Relaxed structures from a DFT study of these cases:
- the sublimation Al2I6(s) → Al2I6(g); molecular crystal, 2 formula units per primitive cell
- the sublimation 1/2 Al2I6(s) → AlI3(g); molecular crystal, 2 formula units per primitive cell
- gaseous Al2I6 in the saturated vapor over solid Al2I6; molecular crystal, 2 formula units per primitive cell
- gaseous AlI3 in the saturated vapor over solid Al2I6; molecular crystal, 2 formula units per primitive cell
- gaseous AlI3, the monomer of Al2I6; 2 formula units per primitive cell

They can include metastable forms, forms that only their symmetry keeps from distorting, and reference structures, such as a clean host or a free molecule. Many lattices were held, and may come from another functional.

The crystal (Al2I6), relaxed in rev-vdW-DF2 with the lattice free:
{"group": "P2_1/c", "cell": {"a": 9.582, "b": 6.018, "c": 11.878, "beta": 107.87}, "sites": [["Al", "4e", 0.1961, 0.0014, 0.0486], ["I", "4e", 0.0007, 0.7326, 0.3806], ["I", "4e", 0.3302, 0.2443, 0.4512], ["I", "4e", 0.332, 0.7481, 0.2123]]}

A free molecule (2 Al and 6 I atoms), relaxed in rev-vdW-DF2:
8
pbc="F F F"
I 1.273 -2.78 -2.449
I 1.953 -2.181 1.78
I -0.657 1.982 2.716
I -2.314 2.94 -1.163
I 1.474 1.109 -0.82
I -1.71 -1.073 0.001
Al 0.917 -1.476 -0.365
Al -0.936 1.478 0.3
